Relaxed structures from a DFT study of atomic H adsorbed on bare Mo(110)

They can include metastable forms and reference structures, such as a clean host or a free molecule. Learned potentials proposed many of the starting structures, and made any amorphous part.

A slab (HMo64), relaxed in r2SCAN+rVV10 with the first 32 atoms held:
65
Lattice="10.8912 0 0 -3.6304 10.2683 0 0 0 24" pbc="T T F"
Mo 0.908 1.284 5
Mo 3.63 1.284 5
Mo 6.353 1.284 5
Mo 9.076 1.284 5
Mo 0 3.851 5
Mo 2.723 3.851 5
Mo 5.446 3.851 5
Mo 8.168 3.851 5
Mo -0.908 6.418 5
Mo 1.815 6.418 5
Mo 4.538 6.418 5
Mo 7.261 6.418 5
Mo -1.815 8.985 5
Mo 0.908 8.985 5
Mo 3.63 8.985 5
Mo 6.353 8.985 5
Mo 0 0 7.223
Mo 2.723 0 7.223
Mo 5.446 0 7.223
Mo 8.168 0 7.223
Mo -0.908 2.567 7.223
Mo 1.815 2.567 7.223
Mo 4.538 2.567 7.223
Mo 7.261 2.567 7.223
Mo -1.815 5.134 7.223
Mo 0.908 5.134 7.223
Mo 3.63 5.134 7.223
Mo 6.353 5.134 7.223
Mo -2.723 7.701 7.223
Mo 0 7.701 7.223
Mo 2.723 7.701 7.223
Mo 5.446 7.701 7.223
Mo 1.811 6.42 9.449
Mo 0.908 1.284 9.455
Mo 3.632 1.277 9.451
Mo 6.354 1.281 9.453
Mo 9.077 1.282 9.452
Mo 5.447 3.85 9.457
Mo 0 3.852 9.453
Mo 2.721 3.853 9.457
Mo 8.171 3.85 9.453
Mo -0.908 6.418 9.454
Mo 4.535 6.418 9.457
Mo 7.267 6.418 9.451
Mo -1.816 8.985 9.456
Mo 0.907 8.985 9.454
Mo 3.629 8.984 9.453
Mo 6.353 8.984 9.455
Mo 2.73 0.008 11.583
Mo 5.45 0.009 11.59
Mo 7.292 2.545 11.582
Mo -0.901 2.564 11.591
Mo 1.808 2.576 11.583
Mo 4.557 2.559 11.607
Mo 0.907 5.135 11.588
Mo 6.366 5.118 11.607
Mo 9.069 5.127 11.59
Mo 3.608 5.15 11.598
Mo -0.002 7.702 11.584
Mo 2.722 7.701 11.588
Mo 5.435 7.705 11.583
Mo 8.163 7.692 11.583
Mo -3.625 10.264 11.587
Mo 4.543 10.263 11.591
H 4.9 4.238 12.7

A slab (HMo64), relaxed in rev-vdW-DF2 with the first 32 atoms held:
65
Lattice="10.9054 0 0 -3.6351 10.2817 0 0 0 24.0312" pbc="T T F"
Mo 0.909 1.286 5.007
Mo 3.635 1.286 5.007
Mo 6.361 1.286 5.007
Mo 9.088 1.286 5.007
Mo 0 3.856 5.007
Mo 2.727 3.856 5.007
Mo 5.453 3.856 5.007
Mo 8.179 3.856 5.007
Mo -0.909 6.426 5.007
Mo 1.817 6.426 5.007
Mo 4.544 6.426 5.007
Mo 7.27 6.426 5.007
Mo -1.817 8.997 5.007
Mo 0.909 8.997 5.007
Mo 3.635 8.997 5.007
Mo 6.361 8.997 5.007
Mo 0 0 7.232
Mo 2.727 0 7.232
Mo 5.453 0 7.232
Mo 8.179 0 7.232
Mo -0.909 2.57 7.232
Mo 1.817 2.57 7.232
Mo 4.544 2.57 7.232
Mo 7.27 2.57 7.232
Mo -1.817 5.141 7.232
Mo 0.909 5.141 7.232
Mo 3.635 5.141 7.232
Mo 6.361 5.141 7.232
Mo -2.727 7.711 7.232
Mo 0 7.711 7.232
Mo 2.727 7.711 7.232
Mo 5.453 7.711 7.232
Mo 0.908 1.286 9.465
Mo 3.636 1.286 9.462
Mo 6.362 1.285 9.465
Mo 9.088 1.284 9.466
Mo -0.007 3.856 9.461
Mo 2.73 3.856 9.468
Mo 5.456 3.853 9.459
Mo 8.179 3.855 9.465
Mo -0.912 6.426 9.463
Mo 1.816 6.426 9.467
Mo 4.545 6.423 9.468
Mo 7.271 6.425 9.463
Mo -1.819 8.997 9.463
Mo 0.908 8.999 9.463
Mo 3.633 9.003 9.459
Mo 6.36 8.996 9.465
Mo 2.721 0.006 11.604
Mo 10.9 0.004 11.6
Mo -0.904 2.579 11.595
Mo 1.825 2.567 11.594
Mo 4.545 2.57 11.601
Mo 7.27 2.57 11.597
Mo -1.811 5.147 11.603
Mo 3.663 5.121 11.61
Mo 6.362 5.14 11.601
Mo 0.893 5.157 11.619
Mo -0.032 7.733 11.594
Mo 2.707 7.719 11.619
Mo 5.457 7.706 11.595
Mo 8.172 7.714 11.603
Mo 1.813 10.273 11.603
Mo 4.537 10.273 11.595
H 2.368 6.037 12.72

A slab (HMo64), relaxed in vdW-DF2 with the first 32 atoms held:
65
Lattice="11.1831 0 0 -3.7277 10.5435 0 0 0 24.6432" pbc="T T F"
Mo 0.932 1.318 5.134
Mo 3.727 1.318 5.134
Mo 6.523 1.318 5.134
Mo 9.319 1.318 5.134
Mo 0 3.954 5.134
Mo 2.796 3.954 5.134
Mo 5.592 3.954 5.134
Mo 8.387 3.954 5.134
Mo -0.932 6.59 5.134
Mo 1.864 6.59 5.134
Mo 4.66 6.59 5.134
Mo 7.456 6.59 5.134
Mo -1.864 9.226 5.134
Mo 0.932 9.226 5.134
Mo 3.727 9.226 5.134
Mo 6.523 9.226 5.134
Mo 0 0 7.417
Mo 2.796 0 7.417
Mo 5.592 0 7.417
Mo 8.387 0 7.417
Mo -0.932 2.636 7.417
Mo 1.864 2.636 7.417
Mo 4.66 2.636 7.417
Mo 7.456 2.636 7.417
Mo -1.864 5.272 7.417
Mo 0.932 5.272 7.417
Mo 3.727 5.272 7.417
Mo 6.523 5.272 7.417
Mo -2.796 7.907 7.417
Mo 0 7.907 7.417
Mo 2.796 7.907 7.417
Mo 5.592 7.907 7.417
Mo 0.931 1.319 9.711
Mo 3.729 1.319 9.708
Mo 6.524 1.317 9.71
Mo 9.32 1.317 9.711
Mo -0.007 3.955 9.707
Mo 2.8 3.954 9.714
Mo 5.596 3.951 9.702
Mo 8.388 3.953 9.71
Mo -0.935 6.589 9.709
Mo 1.863 6.59 9.715
Mo 4.66 6.587 9.714
Mo 7.456 6.588 9.709
Mo -1.866 9.227 9.707
Mo 0.931 9.228 9.709
Mo 3.725 9.232 9.706
Mo 6.522 9.225 9.711
Mo 2.791 0.006 11.903
Mo 11.177 0.005 11.898
Mo -0.926 2.644 11.896
Mo 1.87 2.632 11.892
Mo 4.658 2.639 11.9
Mo 7.454 2.637 11.894
Mo 3.765 5.245 11.909
Mo -1.849 5.277 11.902
Mo 0.911 5.29 11.922
Mo 6.52 5.272 11.9
Mo -0.039 7.934 11.893
Mo 2.772 7.919 11.922
Mo 5.596 7.904 11.893
Mo 8.381 7.909 11.902
Mo 1.864 10.528 11.902
Mo 4.654 10.534 11.896
H 2.45 6.175 13.015

A slab (HMo64), relaxed in RPBE with the first 32 atoms held:
65
Lattice="10.9969 0 0 -3.6656 10.3679 0 0 0 24.2328" pbc="T T F"
Mo 0.917 1.297 5.049
Mo 3.665 1.297 5.049
Mo 6.415 1.297 5.049
Mo 9.164 1.297 5.049
Mo 0 3.888 5.049
Mo 2.749 3.888 5.049
Mo 5.499 3.888 5.049
Mo 8.247 3.888 5.049
Mo -0.917 6.48 5.049
Mo 1.833 6.48 5.049
Mo 4.582 6.48 5.049
Mo 7.331 6.48 5.049
Mo -1.833 9.072 5.049
Mo 0.917 9.072 5.049
Mo 3.665 9.072 5.049
Mo 6.415 9.072 5.049
Mo 0 0 7.293
Mo 2.749 0 7.293
Mo 5.499 0 7.293
Mo 8.247 0 7.293
Mo -0.917 2.592 7.293
Mo 1.833 2.592 7.293
Mo 4.582 2.592 7.293
Mo 7.331 2.592 7.293
Mo -1.833 5.184 7.293
Mo 0.917 5.184 7.293
Mo 3.665 5.184 7.293
Mo 6.415 5.184 7.293
Mo -2.749 7.776 7.293
Mo 0 7.776 7.293
Mo 2.749 7.776 7.293
Mo 5.499 7.776 7.293
Mo 0.916 1.296 9.548
Mo 3.667 1.297 9.545
Mo 6.415 1.296 9.548
Mo 9.165 1.295 9.549
Mo -0.007 3.888 9.544
Mo 5.501 3.886 9.543
Mo 8.248 3.888 9.548
Mo -0.919 6.48 9.546
Mo 7.332 6.479 9.546
Mo -1.834 9.072 9.546
Mo 0.915 9.074 9.546
Mo 3.664 9.079 9.543
Mo 6.414 9.071 9.548
Mo 2.753 3.888 9.55
Mo 1.832 6.48 9.55
Mo 4.583 6.477 9.55
Mo 2.744 0.005 11.698
Mo 10.992 0.004 11.693
Mo -0.912 2.601 11.689
Mo 1.843 2.588 11.688
Mo 4.582 2.593 11.695
Mo 7.332 2.591 11.691
Mo -1.824 5.191 11.697
Mo 0.903 5.201 11.714
Mo 3.689 5.167 11.707
Mo 6.414 5.184 11.695
Mo -0.031 7.797 11.689
Mo 2.729 7.781 11.714
Mo 5.504 7.769 11.689
Mo 8.242 7.778 11.697
Mo 1.828 10.357 11.697
Mo 4.575 10.359 11.689
H 2.393 6.084 12.816
